Relaxed structures from a DFT study of the asymmetric 26.5° grain boundary (7 -12 4)/(-13 -6 2) (Σ19) in CsCl-type NiAl

They can include metastable forms and reference structures, such as a clean host or a free molecule. Learned potentials proposed many of the starting structures, and made any amorphous part.

A form of the boundary (162 Al and 162 Ni atoms), relaxed in r2SCAN:
324
Lattice="9.056 0 -0.0013 0.9056 13.0921 0.0085 -2.4008 -4.1409 32.5435" pbc="T T T"
Ni 0 0 0
Al 2.715 11.398 0.097
Ni 4.527 9.708 0.213
Al 6.337 8.02 0.31
Ni 8.15 6.328 0.415
Al 0.906 4.635 0.484
Ni 2.723 2.939 0.59
Al 4.533 1.253 0.693
Ni 7.246 12.648 0.784
Al 9.058 10.958 0.888
Ni 1.825 9.262 1.01
Al 3.624 7.576 1.099
Ni 5.436 5.881 1.185
Al 7.242 4.194 1.281
Ni 9.058 2.507 1.384
Al 1.807 0.821 1.495
Ni 4.52 12.22 1.58
Al 6.335 10.523 1.693
Ni 8.156 8.833 1.789
Al 0.916 7.142 1.886
Ni 2.727 5.434 1.969
Al 4.536 3.752 2.075
Ni 6.349 2.054 2.184
Al 8.154 0.379 2.28
Ni 1.802 11.79 2.354
Al 3.622 10.095 2.49
Ni 5.433 8.398 2.602
Al 7.246 6.711 2.684
Ni 9.061 5.002 2.759
Al 1.818 3.314 2.866
Ni 3.625 1.625 2.971
Al 5.444 -0.068 3.057
Ni 8.155 11.329 3.157
Al 0.911 9.654 3.27
Ni 2.725 7.986 3.392
Al 4.531 6.261 3.45
Al 8.155 2.879 3.64
Ni 6.342 4.584 3.569
Ni 0.909 1.197 3.811
Al 3.623 12.586 3.849
Ni 5.427 10.9 3.984
Al 7.256 9.215 4.07
Al 1.81 5.837 4.232
Ni 9.07 7.53 4.174
Al 5.448 2.452 4.444
Ni 3.627 4.106 4.359
Ni 7.26 0.772 4.57
Al 0.896 12.158 4.636
Ni 2.7 10.474 4.782
Al 4.518 8.811 4.913
Al 8.158 5.415 5.033
Ni 6.321 7.11 4.969
Ni 0.864 3.717 5.106
Ni 4.54 0.332 5.297
Al 2.675 2.008 5.314
Al 7.246 11.72 5.428
Ni 9.095 10.055 5.56
Ni 3.623 6.696 5.661
Al 1.817 8.348 5.677
Ni 7.3 3.276 5.897
Al 5.412 4.977 5.88
Ni 1.806 -0.21 6.055
Al 0.049 1.565 6.147
Ni 6.389 9.601 6.347
Al 4.494 11.232 6.286
Al 8.167 7.915 6.45
Al 2.711 4.578 6.541
Ni 0.924 6.222 6.545
Ni 4.519 2.861 6.66
Al 6.291 1.161 6.845
Ni 8.097 -0.503 6.852
Al 1.795 10.871 7.126
Al 5.428 7.452 7.217
Ni 7.267 5.795 7.259
Al 0.113 3.962 7.441
Ni 3.483 9.093 7.366
Al 3.697 0.585 7.487
Ni 6.412 11.973 7.676
Al 8.271 10.345 7.846
Al 2.936 6.812 7.992
Ni 0.95 8.558 7.963
Al 6.52 3.714 8.12
Ni 1.357 0.895 8.212
Ni 4.348 4.769 8.447
Ni 7.969 1.796 8.478
Al 2.731 2.894 8.497
Al 5.344 10.052 8.552
Ni 3.523 11.729 8.58
Ni 7.166 8.271 8.722
Al -0.103 6.534 8.79
Ni 1.753 4.983 8.896
Ni 5.008 2.205 9.022
Al -0.317 -0.538 9.131
Al 6.145 0.238 9.506
Al 6.237 5.937 9.542
Ni 4.771 7.864 9.493
Ni 1.465 10.396 9.578
Ni 8.52 4.267 9.73
Al 3.244 0.824 9.99
Ni 7.773 11.07 10.039
Al 2.383 8.163 10.066
Al 0.616 1.987 10.2
Ni 4.415 -1.289 10.354
Al 8.826 8.848 10.377
Ni 3.409 5.966 10.512
Al 6.915 2.713 10.624
Ni 1.437 -0.415 10.777
Al 4.243 3.636 10.835
Al 6.073 9.511 10.918
Ni 0.629 6.541 11.017
Al 3.398 10.491 11.056
Ni 7.873 0.482 11.187
Al 1.551 4.34 11.278
Ni 7.033 7.38 11.289
Ni 5.107 1.312 11.507
Al 0.571 11.285 11.648
Al 7.806 5.138 11.829
Ni 2.412 2.075 11.932
Ni 4.177 8.239 11.851
Al 6.046 -0.976 12.078
Ni 1.525 9.07 12.117
Al 5.157 5.995 12.165
Ni -0.289 2.911 12.279
Al 3.334 -0.214 12.43
Ni 7.876 9.816 12.509
Al 2.424 6.764 12.607
Ni 5.996 3.676 12.737
Al 0.62 0.646 12.824
Ni 5.111 10.617 12.887
Ni 3.351 4.504 12.987
Al -0.281 7.579 13.005
Al 6.944 1.467 13.221
Ni 1.514 -1.628 13.271
Al 6.057 8.386 13.417
Ni 0.624 5.31 13.463
Al 4.214 2.268 13.604
Ni 7.85 -0.795 13.729
Al 3.312 9.234 13.83
Ni 6.928 6.142 13.875
Al 1.528 3.092 13.981
Ni 5.13 0.029 14.098
Al 0.612 10.035 14.205
Ni 4.226 6.974 14.274
Al 7.849 3.9 14.387
Ni 2.424 0.835 14.503
Al 6.943 10.842 14.587
Ni 1.517 7.769 14.693
Al 5.121 4.716 14.777
Ni -0.288 1.66 14.883
Al 3.326 -1.432 14.976
Al 2.43 5.508 15.15
Ni 7.862 8.588 15.073
Ni 6.038 2.477 15.295
Al 0.609 -0.611 15.381
Ni 5.142 9.415 15.497
Al -0.303 6.323 15.565
Ni 3.333 3.272 15.696
Al 6.946 0.208 15.784
Ni 2.419 10.23 15.88
Al 6.042 7.142 15.968
Ni 0.619 4.086 16.057
Al 4.231 1.014 16.18
Ni 7.853 -2.06 16.272
Al 3.325 7.959 16.366
Ni 6.937 4.887 16.489
Al 1.514 1.831 16.578
Ni 5.137 -1.257 16.665
Al 0.61 8.765 16.761
Ni 4.223 5.701 16.85
Ni 2.414 -0.442 17.049
Al 7.859 2.65 16.981
Al 6.947 9.584 17.165
Ni 1.518 6.496 17.251
Al 5.126 3.465 17.396
Ni -0.306 0.385 17.473
Al 4.23 10.405 17.57
Ni 7.844 7.313 17.663
Al 2.435 4.257 17.769
Ni 6.039 1.203 17.853
Al 0.613 -1.87 17.959
Ni 5.132 8.138 18.043
Al -0.293 5.073 18.159
Al 6.944 -1.062 18.341
Ni 3.33 1.998 18.272
Ni 2.426 8.944 18.448
Al 6.028 5.881 18.565
Al 4.244 -0.261 18.716
Ni 0.628 2.83 18.671
Ni -0.294 9.768 18.817
Al 3.342 6.705 18.942
Al 1.499 0.587 19.129
Ni 6.932 3.663 19.083
Al 0.612 7.505 19.325
Ni 6.042 10.601 19.275
Al 7.837 1.393 19.541
Ni 4.205 4.469 19.559
Ni 2.445 -1.644 19.659
Al 6.936 8.327 19.722
Ni 1.56 5.296 19.809
Al 5.132 2.209 19.939
Ni -0.32 -0.844 20.037
Al 4.222 9.187 20.116
Ni 7.845 6.061 20.267
Ni 6.031 -0.098 20.429
Al 2.399 2.978 20.381
Al 1.51 9.949 20.468
Ni 5.144 6.897 20.613
Ni 3.379 0.734 20.695
Al -0.25 3.835 20.717
Al 6.985 -2.312 20.897
Ni 2.449 7.661 21.039
Ni 0.522 1.593 21.257
Al 6.005 4.632 21.268
Ni -0.317 8.491 21.359
Al 4.158 -1.519 21.49
Ni 6.927 2.432 21.529
Al 1.483 -0.538 21.628
Al 3.313 5.337 21.711
Ni 6.119 9.387 21.769
Al 0.641 6.259 21.922
Ni 4.147 3.006 22.034
Al -1.27 0.125 22.169
Ni 3.141 10.262 22.192
Al 6.94 6.986 22.346
Ni -0.217 -2.097 22.507
Al 5.173 0.81 22.48
Al 4.312 8.149 22.556
Ni -0.964 4.706 22.816
Ni 6.091 -1.423 22.968
Al 1.319 3.035 23.004
Al 1.411 8.735 23.04
Ni 2.785 1.109 23.053
Al 7.873 9.511 23.415
Ni 2.548 6.767 23.524
Ni 5.803 3.99 23.65
Ni 0.39 0.702 23.824
Al 7.659 2.439 23.756
Ni 4.033 -2.757 23.966
Al 2.212 -1.079 23.994
Al 4.825 6.079 24.049
Ni 3.208 4.204 24.099
Ni -0.413 7.177 24.068
Ni 6.199 8.077 24.334
Al 1.036 5.259 24.426
Ni 6.606 0.414 24.583
Al 4.62 2.161 24.554
Al -0.715 -1.372 24.7
Ni 1.144 -3 24.87
Al 7.443 5.011 25.105
Al 3.859 8.388 25.059
Ni 4.073 -0.12 25.18
Al 2.128 1.521 25.328
Ni 0.289 3.178 25.287
Al 5.761 -1.898 25.42
Al 1.265 7.812 25.701
Ni -0.541 9.476 25.694
Ni 3.037 6.111 25.886
Ni 6.632 2.75 26.001
Al 4.845 4.394 26.005
Al -0.611 1.057 26.096
Ni 1.167 -0.628 26.199
Al 3.062 -2.259 26.26
Al 7.507 7.408 26.399
Ni 5.75 9.183 26.491
Ni 0.256 5.696 26.649
Al 2.144 3.995 26.666
Al 5.739 0.624 26.869
Ni 3.933 2.277 26.885
Ni -1.539 -1.082 26.986
Al 0.31 -2.747 27.118
Al 4.881 6.965 27.232
Ni 3.016 8.641 27.249
Ni 6.692 5.256 27.44
Al -0.602 3.558 27.513
Al 3.038 0.162 27.632
Ni 1.235 1.863 27.577
Ni 4.856 -1.501 27.764
Al 6.66 -3.186 27.91
Ni 0.296 8.2 27.976
Al 2.108 6.52 28.102
Ni 3.929 4.867 28.186
Al 5.746 3.136 28.314
Ni -1.514 1.442 28.372
Al 0.3 -0.243 28.476
Ni 2.129 -1.928 28.562
Al 3.933 -3.613 28.697
Ni 6.647 7.775 28.735
Al -0.599 6.094 28.906
Ni 1.214 4.388 28.977
Al 3.025 2.711 29.096
Ni 4.831 0.987 29.154
Al 6.645 -0.681 29.276
Ni -0.599 -2.356 29.389
Al 2.112 9.041 29.489
Ni 3.931 7.347 29.575
Al 5.738 5.659 29.68
Ni -1.505 3.971 29.787
Ni 2.123 0.575 29.944
Al 0.31 2.262 29.862
Al 3.934 -1.122 30.056
Ni 5.754 -2.817 30.192
Al -0.598 8.594 30.266
Ni 1.207 6.918 30.362
Al 3.02 5.221 30.471
Ni 4.829 3.538 30.577
Al 6.639 1.831 30.66
Ni -0.6 0.14 30.757
Al 1.221 -1.55 30.853
Ni 3.036 -3.247 30.966
Al 5.749 8.152 31.05
Ni -1.502 6.466 31.162
Al 0.314 4.779 31.265
Al 3.932 1.396 31.447
Ni 2.12 3.092 31.361
Ni 5.731 -0.289 31.536
Al -1.502 -1.985 31.658
Ni 0.309 -3.675 31.762
Al 3.023 7.719 31.853
Ni 4.833 6.034 31.956
Ni -0.594 2.645 32.131
Al 6.65 4.338 32.062
Al 1.219 0.953 32.236
Ni 3.029 -0.736 32.333
Al 4.841 -2.425 32.449

A form of the boundary (160 Al and 160 Ni atoms), relaxed in r2SCAN:
320
Lattice="9.056 0 0.0083 0.9056 13.0921 -0.0001 -0.6224 -4.3197 32.1578" pbc="T T T"
Al 0 0 0
Al 4.531 9.722 0.236
Ni 2.714 11.401 0.167
Ni 6.339 8.035 0.31
Al 8.15 6.33 0.392
Ni 0.903 4.619 0.485
Al 2.704 2.919 0.569
Ni 4.531 1.234 0.672
Al 7.267 12.656 0.765
Al 1.811 9.271 1.031
Ni 9.074 10.965 0.959
Ni 3.618 7.578 1.091
Al 5.429 5.889 1.18
Al 9.049 2.489 1.34
Ni 7.242 4.189 1.251
Ni 1.787 0.785 1.515
Al 4.524 12.219 1.631
Ni 6.366 10.539 1.699
Al 8.161 8.834 1.793
Ni 0.917 7.122 1.873
Ni 4.523 3.74 2.037
Al 2.721 5.44 1.968
Al 6.339 2.069 2.148
Ni 8.15 0.371 2.27
Ni 3.614 10.091 2.524
Al 1.8 11.779 2.457
Al 5.442 8.405 2.585
Al 9.061 5.005 2.747
Ni 7.247 6.695 2.664
Ni 1.796 3.289 2.826
Al 3.617 1.62 2.949
Ni 5.491 -0.056 3.006
Ni 0.891 9.655 3.325
Al 8.17 11.36 3.26
Al 2.705 7.964 3.385
Al 6.326 4.578 3.519
Ni 4.517 6.288 3.47
Ni 8.148 2.889 3.603
Al 0.878 1.173 3.771
Al 5.465 10.91 3.937
Ni 2.662 -0.476 3.971
Al 9.071 7.5 4.12
Ni 7.303 9.213 4.066
Al 3.619 4.109 4.298
Ni 1.836 5.819 4.255
Al 7.264 0.751 4.55
Ni 5.434 2.474 4.455
Al 2.702 10.475 4.798
Ni 0.918 12.169 4.846
Al 6.341 7.081 4.932
Ni 4.529 8.756 4.865
Ni 8.139 5.392 5.018
Al 0.888 3.677 5.1
Al 4.534 0.375 5.196
Ni 2.651 1.982 5.237
Ni 7.181 11.788 5.584
Ni 1.716 8.369 5.665
Al 9.01 10.043 5.71
Ni 5.414 4.953 5.792
Al 3.563 6.659 5.785
Al 7.273 3.282 5.856
Ni 9.1 1.542 6.05
Ni 4.61 11.263 6.107
Al 6.372 9.567 6.3
Ni 8.221 7.804 6.356
Al 1.972 -0.134 6.511
Ni 2.745 4.416 6.489
Al 0.908 6.095 6.502
Ni 6.483 1.238 6.791
Al 4.455 2.719 6.784
Al 8.054 -0.663 7.104
Al 3.592 9.184 7.061
Ni 1.837 10.811 7.071
Ni 5.419 7.541 7.154
Ni 8.984 4.107 7.347
Al 7.173 5.822 7.325
Al 4.969 -0.342 7.612
Al 1.792 2.474 7.573
Ni 6.408 3.607 8.045
Al 4.548 5.368 7.979
Al 1.35 8.082 8.078
Ni 7.061 10.858 8.19
Al 8.343 1.858 8.326
Ni 4.059 11.489 8.491
Ni 2.158 5.607 8.562
Al 7.737 8.541 8.56
Ni 0.735 -0.351 8.745
Ni 3.174 0.881 8.665
Ni 8.815 6.391 8.994
Al 5.241 9.398 9.022
Al 5.355 1.829 9.103
Ni 3.472 3.42 9.06
Ni 6.993 0.056 9.248
Ni 3.572 7.662 9.191
Al 2.444 10.104 9.411
Ni 6.048 6.985 9.478
Al 0.64 4.074 9.618
Al 8.959 11.007 9.596
Ni 1.335 1.83 10.01
Al 7.025 4.87 9.968
Al 5.043 -1.161 10.139
Ni 0.562 8.77 10.281
Al 2.395 -0.459 10.533
Ni 7.736 2.574 10.478
Al 4.14 5.602 10.455
Ni 7.006 9.646 10.617
Al 1.583 6.55 10.684
Al 8.763 0.336 10.92
Ni 5.265 3.441 10.899
Al 7.847 7.308 11.107
Ni 4.247 10.426 11.058
Ni 2.386 4.198 11.289
Al 3.379 1.968 11.405
Al 5.089 8.104 11.443
Al 6.085 1.093 11.46
Ni 1.515 11.136 11.453
Ni 8.797 5.087 11.649
Ni 6.968 -1.142 11.757
Al 2.447 8.905 11.895
Ni 6.038 5.88 12.01
Al 0.574 2.789 12.113
Ni 4.198 -0.27 12.286
Al 8.759 9.739 12.344
Ni 3.311 6.67 12.487
Ni 1.553 0.563 12.58
Al 6.968 3.618 12.565
Al 6.048 10.566 12.713
Ni 0.629 7.49 12.77
Al 4.237 4.404 12.924
Ni 7.892 1.337 13.045
Al 2.408 -1.72 13.128
Ni 6.923 8.29 13.161
Al 1.525 5.224 13.319
Ni 5.073 2.137 13.374
Al 8.769 -0.907 13.496
Ni 4.234 9.109 13.547
Ni 2.431 2.946 13.745
Al 7.853 6.061 13.706
Al 6.058 -0.109 13.913
Ni 1.51 9.927 14.013
Al 5.143 6.865 14.105
Ni 8.765 3.805 14.219
Al 3.313 0.719 14.308
Ni 7.854 10.741 14.396
Al 2.418 7.683 14.51
Ni 6.042 4.616 14.617
Al 0.621 1.539 14.694
Ni 4.233 -1.537 14.807
Al 8.748 8.479 14.875
Ni 3.334 5.427 15.01
Al 6.936 2.348 15.078
Ni 1.512 -0.715 15.202
Al 6.041 9.296 15.267
Ni 0.609 6.228 15.379
Al 4.227 3.16 15.466
Ni 7.868 0.104 15.584
Al 3.326 10.11 15.674
Ni 6.947 7.045 15.803
Al 1.525 3.97 15.865
Ni 5.132 0.91 15.972
Al -0.296 -2.161 16.079
Ni 4.237 7.86 16.186
Al 7.844 4.8 16.293
Ni 2.421 1.725 16.355
Al 6.042 -1.34 16.484
Ni 1.501 8.666 16.574
Al 5.141 5.61 16.692
Ni 8.76 2.542 16.779
Al 3.328 -0.526 16.891
Ni 7.857 9.485 16.956
Ni 6.035 3.343 17.148
Al 2.432 6.422 17.081
Al 0.62 0.291 17.283
Ni 5.135 10.307 17.351
Ni 3.326 4.154 17.541
Al 8.747 7.231 17.464
Al 6.951 1.087 17.648
Ni 1.514 -1.971 17.762
Ni 0.604 4.965 17.94
Al 6.055 8.051 17.85
Ni 7.859 -1.157 18.145
Al 4.226 1.905 18.053
Al 3.311 8.879 18.245
Ni 6.938 5.824 18.413
Al 1.516 2.709 18.452
Ni 5.135 -0.339 18.611
Al 0.599 9.677 18.662
Al 7.844 3.546 18.839
Ni 4.296 6.633 18.784
Ni 2.445 0.48 18.997
Al 6.961 10.49 19.03
Ni 1.476 7.433 19.113
Al 5.132 4.366 19.234
Al 3.321 -1.796 19.445
Ni 8.74 1.28 19.388
Al 2.401 5.152 19.593
Ni 7.816 8.207 19.578
Ni 6.058 2.1 19.671
Al 0.61 -0.969 19.815
Ni 5.17 9.04 19.872
Al 8.795 5.981 20.045
Ni 3.33 2.89 20.148
Al 6.922 -0.135 20.263
Ni 2.401 9.912 20.401
Ni 0.571 3.683 20.509
Ni 7.854 -2.366 20.705
Al 4.279 0.666 20.715
Al 3.284 7.677 20.698
Al 5.99 6.802 20.753
Ni 6.983 4.572 20.869
Ni 5.121 -1.656 21.1
Al 1.522 1.462 21.051
Al 0.606 8.434 21.238
Ni 4.104 5.329 21.259
Ni 2.363 -0.876 21.541
Al 7.786 2.22 21.474
Al 6.974 9.229 21.625
Al 5.229 3.168 21.703
Ni 1.633 6.196 21.681
Ni 8.807 0 21.877
Al 4.325 9.931 22.019
Ni 8.034 6.94 22.149
Al 2.344 3.9 22.19
Al 8.728 4.696 22.54
Al 0.409 -2.237 22.562
Al 6.924 -1.334 22.747
Ni 3.321 1.785 22.68
Ni 2.375 8.714 22.91
Ni 5.797 1.108 22.967
Al 4.128 -0.628 23.136
Ni 5.897 5.35 23.098
Al 4.014 6.941 23.055
Ni 0.553 2.379 23.164
Ni 8.634 9.121 23.413
Ni 6.195 7.889 23.493
Al 1.632 0.229 23.598
Ni 7.21 3.163 23.596
Ni 5.309 -2.719 23.667
Al 1.026 6.912 23.832
Ni 2.308 -2.088 23.968
Al 8.018 0.688 24.08
Ni 2.961 5.163 24.113
Al 4.82 3.402 24.179
Al 4.399 9.112 24.546
Al 7.577 6.296 24.586
Al 2.195 2.948 24.833
Ni 0.385 4.663 24.812
Ni 3.949 1.229 25.005
Ni 7.532 -2.041 25.087
Al 5.777 -0.414 25.097
Al 1.315 9.433 25.054
Al 4.914 6.051 25.374
Ni 2.886 7.532 25.367
Al 7.397 8.904 25.647
Al 8.461 2.675 25.656
Ni 6.623 4.354 25.669
Ni 1.148 0.966 25.802
Al 2.996 -0.797 25.858
Ni 4.759 -2.493 26.051
Ni 0.268 7.228 26.108
Al 2.096 5.488 26.302
Al 0.359 -1.273 26.448
Al 5.805 2.111 26.373
Ni 3.954 3.817 26.366
Ni 7.653 0.401 26.493
Ni 2.188 -3.018 26.574
Ni 6.718 6.788 26.921
Al 4.834 8.395 26.962
Ni 1.229 3.378 27.14
Al 8.481 5.093 27.058
Al 3.028 1.689 27.226
Ni 8.45 -3.399 27.312
Ni 4.84 0.014 27.293
Al 6.667 -1.705 27.36
Al 2.104 8.019 27.608
Ni 3.935 6.296 27.703
Ni 7.533 2.951 27.903
Al 5.75 4.661 27.86
Al 0.298 1.27 28.038
Ni 2.066 -0.443 28.092
Al 3.904 -2.14 28.221
Ni 6.707 9.246 28.187
Al 8.49 7.597 28.387
Al 3.043 4.192 28.639
Ni 1.221 5.881 28.555
Ni 4.851 2.482 28.688
Ni 8.478 -0.885 28.833
Al 6.664 0.806 28.773
Al 1.199 -2.59 28.898
Al 5.752 7.15 29.209
Ni 3.878 8.826 29.152
Ni 7.573 5.481 29.332
Al 0.308 3.765 29.411
Ni 2.121 2.075 29.494
Ni 5.755 -1.321 29.635
Al 3.927 0.365 29.573
Al 7.569 -3.009 29.701
Ni 1.219 8.399 29.888
Al 3.03 6.701 30.01
Ni 4.845 5.03 30.121
Al 6.648 3.33 30.19
Ni 8.452 1.648 30.286
Al 1.208 -0.064 30.365
Al 4.845 -3.449 30.527
Ni 3.003 -1.769 30.459
Ni 7.581 7.985 30.643
Al 0.32 6.281 30.818
Ni 2.127 4.581 30.907
Al 3.94 2.881 30.978
Al 7.557 -0.501 31.127
Ni 5.751 1.192 31.067
Ni 0.295 -2.195 31.199
Al 2.101 -3.886 31.393
Ni 4.837 7.536 31.486
Al 6.665 5.851 31.589
Ni 8.466 4.151 31.673
Ni 3.03 0.735 31.848
Al 1.218 2.44 31.766
Al 4.838 -0.952 31.922
Ni 6.655 -2.631 31.991
